Relaxed point defects in AgIn3As2Se2 (Fmm2)

Each is one defect in a periodic cell, named by the atoms that it adds and removes. Nearby atoms may have rearranged, and its site needn't be the most stable one. Unless it was free, the lattice is the bulk crystal's, which may come from another functional.

One Ag vacancy (Ag7As16In24Se16), relaxed in r2SCAN+rVV10:
63
Lattice="-8.7101 8.5841 0 -8.7101 -8.5841 0 0 -25.7524 11.9564" pbc="T T T"
In -8.71 -4.343 0.034
In -8.71 4.343 0.034
In -13.178 0 0.139
In -4.242 0 0.139
As -10.563 -8.584 1.186
As -6.857 -8.584 1.186
As -10.864 0 1.346
As -6.556 0 1.346
As -15.188 -4.275 1.384
As -10.943 -4.309 1.384
As -6.478 -4.309 1.384
As -2.232 -4.275 1.384
In -10.864 -10.642 2.763
In -6.557 -10.642 2.763
In -10.864 -6.526 2.763
In -6.557 -6.526 2.763
In -15.233 -6.44 2.819
In -2.188 -6.44 2.819
In -10.898 -2.144 2.819
In -6.522 -2.144 2.819
Se -8.71 -15.067 4.402
Se -13.038 -10.764 4.387
Se -4.382 -10.764 4.387
Se -8.71 -10.697 4.405
Se -8.71 -6.472 4.405
Se -13.038 -6.405 4.387
Se -4.382 -6.405 4.387
Se -8.71 -2.101 4.402
Ag -8.71 -12.88 5.93
Ag -13.079 -8.584 5.925
Ag -4.341 -8.584 5.925
Ag -8.71 -4.288 5.93
In -13.065 -12.876 6.047
In -4.355 -12.876 6.047
In -8.71 -8.584 6.041
In -8.71 -17.168 6.066
As -10.818 -21.443 7.366
As -6.602 -21.443 7.366
As -15.171 -17.168 7.352
As -10.955 -17.168 7.376
As -6.465 -17.168 7.376
As -2.249 -17.168 7.352
As -10.818 -12.894 7.366
As -6.602 -12.894 7.366
In -10.905 -23.603 8.816
In -6.516 -23.603 8.816
In -15.226 -19.318 8.816
In -2.194 -19.318 8.816
In -10.827 -19.307 8.867
In -6.593 -19.307 8.867
In -10.827 -15.03 8.867
In -6.593 -15.03 8.867
Se -8.71 -27.947 10.387
Se -13.079 -23.652 10.4
Se -4.341 -23.652 10.4
Se -8.71 -23.557 10.387
Se -13.051 -19.269 10.4
Se -4.369 -19.269 10.4
Se -8.71 -19.208 10.503
Se -8.71 -15.128 10.503
Ag -8.71 -25.752 11.923
Ag -13.065 -21.46 11.923
Ag -4.355 -21.46 11.923
